Relaxed structures from a DFT study of a Si dangling bond (backed by two Si and one O) near the interface of HfO2/SiO2 on Si(001)

They can include metastable forms and reference structures, such as a clean host or a free molecule. Learned potentials proposed many of the starting structures, and made any amorphous part.

A reaction's end (H7Hf33NO130Si122), relaxed in HSE06:
293
Lattice="10.8885 0 0 0 10.8885 0 1.0762 -0.3654 37.9438" pbc="T T T"
H 4.396 1.316 0.044
O 2.913 8.243 0.024
O 2.747 2.835 0.205
O 8.269 8.126 0.208
Si 4.01 3.864 0.313
Si 9.441 9.25 0.277
Si 1.58 1.724 0.432
Si 1.934 7.003 0.397
Si 4.119 9.271 0.386
Si 7.198 6.941 0.505
Si 7.502 1.805 0.58
Si 9.178 3.559 0.634
Si 2.849 0.007 1.563
Si 0.197 8.118 1.566
Si 8.456 0.006 1.716
Si 5.656 2.776 1.672
Si 3.001 5.455 1.744
Si 8.303 5.366 1.814
Si 5.624 8.136 1.768
Si 0.081 2.723 1.878
Si 4.25 1.35 2.97
Si 9.758 6.776 3.023
Si 1.519 9.526 2.974
Si 7.011 9.55 3.048
Si 1.541 4.131 3.079
Si 9.749 1.27 3.209
Si 6.905 4.096 3.169
Si 4.313 6.784 3.155
Si 5.609 0.009 4.38
Si 2.911 2.711 4.375
Si 8.324 2.694 4.445
Si 0.198 5.468 4.447
Si 2.885 8.187 4.385
Si 8.379 8.152 4.38
Si 5.621 5.449 4.549
Si 0.242 10.813 4.486
Si 6.959 1.344 5.78
Si 1.585 1.352 5.785
Si 4.23 4.055 5.804
Si 9.713 4.074 5.777
Si 1.551 6.832 5.779
Si 7.034 6.823 5.812
Si 4.264 9.53 5.762
Si 9.721 9.48 5.795
Si 8.347 -0.017 7.106
Si 5.617 2.71 7.138
Si 11.084 2.711 7.127
Si 2.893 5.457 7.128
Si 5.639 8.179 7.137
Si 2.932 0.004 7.157
Si 8.374 5.435 7.162
Si 11.076 8.141 7.161
Si 9.698 1.346 8.47
Si 4.295 1.364 8.522
Si 1.543 4.102 8.483
Si 6.98 4.066 8.492
Si 4.275 6.794 8.486
Si 9.726 6.792 8.534
Si 1.553 9.513 8.493
Si 7.011 9.534 8.496
Si 11.04 -0.035 9.819
Si 8.331 2.693 9.843
Si 2.937 2.774 9.828
Si 2.934 8.167 9.849
Si 5.678 0.012 9.861
Si 5.631 5.432 9.851
Si 11.083 5.429 9.877
Si 8.35 8.165 9.869
Si 1.545 1.367 11.06
Si 9.668 4.071 11.185
Si 1.569 6.809 11.208
Si 6.971 6.804 11.21
Si 4.339 9.522 11.189
Si 7.011 1.347 11.278
Si 4.3 4.094 11.262
Si 9.69 9.525 11.255
Si 2.953 0.076 12.387
Si 11.045 2.642 12.418
Si 5.661 2.719 12.644
Si 2.953 5.508 12.593
Si 8.324 5.452 12.559
Si 5.667 8.17 12.62
Si 11.095 8.164 12.565
Si 8.315 -0.051 12.683
Si 1.516 4.031 13.689
Si 1.656 9.598 13.732
Si 4.264 1.302 13.915
Si 9.771 1.313 13.913
Si 9.716 6.807 13.914
Si 6.998 4.114 14.01
Si 4.242 6.91 14.037
Si 6.99 9.468 14.139
Si 2.61 2.511 15.047
Si 10.92 5.171 15.046
Si 0.549 0.179 15.146
Si 8.711 2.96 15.167
Si 3.27 8.768 15.202
Si 5.084 10.389 15.216
Si 5.844 5.759 15.299
Si 8.231 7.838 15.449
O 1.552 1.388 15.583
O 9.825 4.076 15.645
O 7.051 6.759 15.749
H 0.817 5.792 16.134
O 3.033 3.329 16.386
O 8.162 2.192 16.5
H 5.359 -0.071 16.617
O 11.199 10.25 16.551
O 5.113 5.4 16.709
O 2.49 8.659 16.674
O 8.904 8.094 16.935
Si 1.285 9.368 17.52
Si 2.576 3.388 17.935
O 6.466 3.547 17.89
Si 7.854 2.724 17.994
O 10.033 5.927 17.981
O 1.06 3.992 18.067
Si 5.305 4.646 18.113
Si 9.787 7.515 18.178
O 11.223 8.254 18.205
O 2.657 1.906 18.548
O 9.214 3.489 18.474
O 3.817 4.209 18.613
Si 10.493 4.506 18.631
O 1.961 10.267 18.683
O 7.459 1.513 18.961
O 5.933 5.569 19.287
Si 2.059 0.77 19.507
O 9.018 7.761 19.615
O 11.446 1.277 19.882
O 6.662 10.09 19.971
Si 7.529 0.559 20.247
O 10.705 4.743 20.203
O 9.122 0.269 20.442
Si 6.375 5.199 20.801
O 2.926 0.611 20.854
Si 10.385 1.044 21.049
O 7.815 4.548 21.086
Si 9.197 8 21.212
Hf 5.995 8.811 21.294
O 5.272 4.177 21.439
O 6.369 6.673 21.497
O 7.07 1.222 21.636
O 10.357 8.958 21.606
O 3.246 5.783 21.669
Hf 9.709 4.479 21.818
O 10.03 2.428 21.891
O 4.15 8.251 21.878
O 7.851 8.569 22.029
O 9.314 6.588 22.06
O 1.556 7.726 22.149
O 2.846 3.173 22.173
Si 3.882 4.393 22.196
O 11.038 0.294 22.33
Si 3.016 7.212 22.37
O 5.414 10.276 22.575
Hf 3.133 1.059 22.767
O 11.273 4.822 23.144
Hf 0.696 9.256 23.123
Hf 7.576 6.652 23.318
O 2.593 9.983 23.277
Hf 6.577 0.866 23.523
O 4.888 1.955 23.57
O 1.582 1.839 23.716
O 3.837 4.624 23.85
O 6.468 5.029 23.825
Hf 10.435 1.564 23.945
O 8.851 4.885 23.942
O 8.404 2.005 24.001
O 3.347 7.235 24.042
O 5.879 7.627 24.04
Hf 4.442 9.216 24.123
Hf 1.84 3.85 24.172
Hf 10.422 6.053 24.723
O 11.459 7.85 24.656
O 10.639 10.634 24.731
O 8.724 7.458 24.776
O 6.22 10.174 24.893
Hf 7.497 3.628 25.014
Hf 5.041 5.939 24.988
O 3.713 0.349 25.067
O 11.004 3.082 25.256
O 1.373 5.505 25.449
O 6.573 1.698 25.525
Hf 4.536 2.208 25.703
O 2.712 3.026 25.888
O 5.583 4.028 25.933
Hf 2.154 7.337 26.004
O 3.708 8.793 26.022
O 6.697 6.289 26.329
O 3.752 6.048 26.504
O 8.611 9.787 26.517
O 9.786 6.017 26.6
Hf 6.828 -0.225 26.752
Hf 8.302 7.6 26.777
Hf 10.53 10.447 26.785
O 1.461 0.792 26.855
O 7.985 3.773 26.909
O 1.284 9.14 26.869
Hf 3.023 10.489 26.909
O 9.934 1.474 27.045
Hf 0.941 2.73 27.156
O 4.694 0.919 27.347
O 6.51 8.845 27.564
Hf 6.513 4.938 27.897
O 9.978 7.953 28.014
O 1.94 6.919 28.061
O 7.263 1.158 28.181
O 10.39 3.934 28.198
O 2.246 3.809 28.313
Hf 8.876 2.518 28.377
O 4.912 3.701 28.476
Hf 3.381 5.493 28.488
O 8.029 6.193 28.543
Hf 9.961 5.88 28.74
O 5.221 6.42 28.843
O 2.78 9.731 28.87
O 10.63 10.345 28.866
Hf 0.838 8.529 28.972
Hf 5.6 1.898 29.203
O 0.936 1.888 29.354
O 7.303 3.484 29.41
Hf 5.774 8.356 29.394
O 5.406 10.503 29.651
O 3.736 1.525 29.901
O 11.067 6.959 30.108
Hf 2.368 2.996 30.194
O 9.279 1.89 30.263
O 2.901 5.133 30.371
O 7.382 8.239 30.383
Hf 3.609 10.382 30.524
Hf 10.906 0.505 30.573
O 9.55 4.666 30.754
O 4.421 8.502 30.902
O 0.924 9.376 30.879
O 5.867 2.508 31.249
Hf 7.938 3.259 31.397
O 1.956 0.861 31.606
O 1.077 3.709 31.651
Si 7.725 8.424 31.948
O 3.521 3.411 32.049
Si 10.598 4.517 31.961
O 7.086 4.937 32.091
Hf 11.172 7.887 32.141
O 9.185 7.864 32.194
O 9.897 0.102 32.263
O 2.411 7.235 32.262
O 7.479 9.967 32.34
Si 4.837 2.623 32.512
Hf 2.528 5.208 32.453
O 7.843 1.724 32.633
O 11.259 5.834 32.604
O 3.233 9.862 32.71
O 6.527 7.604 32.769
Si 8.437 0.263 32.923
O 4.257 1.148 32.89
O 4.747 5.973 32.947
Si 2.753 0.494 32.996
Hf 4.068 7.968 32.967
O 9.809 3.613 33.083
Si 6.396 5.954 33.104
O 5.422 3.35 33.848
O 11.182 8.724 33.94
O 1.931 0.797 34.315
O 2.454 5.226 34.413
O 8.316 0.089 34.549
O 7.203 5.842 34.516
Si 10.035 3.471 34.738
O 3.427 7.633 34.826
O 11.553 2.912 35.092
O 8.849 2.534 35.258
O 9.664 4.936 35.288
O 9.258 7.473 35.265
O 6.26 1.603 35.439
O 3.519 2.507 35.35
Si 5.136 2.802 35.371
Si 2.452 6.467 35.445
Si 10.755 8.142 35.374
Si 7.867 1.282 35.539
Si 1.978 1.957 35.459
Si 8.494 6.063 35.489
O 11.835 6.997 35.727
H 5.54 9.652 36.087
O 10.796 9.208 36.629
O 5.446 3.761 36.65
O 1.871 1.256 36.912
O 2.848 5.878 36.91
N 6.016 9.228 36.867
H 6.998 9.45 36.857
O 8.175 0.822 37.048
O 7.88 5.961 36.986
H 10.729 3.612 37.244
H 5.815 0.573 37.447
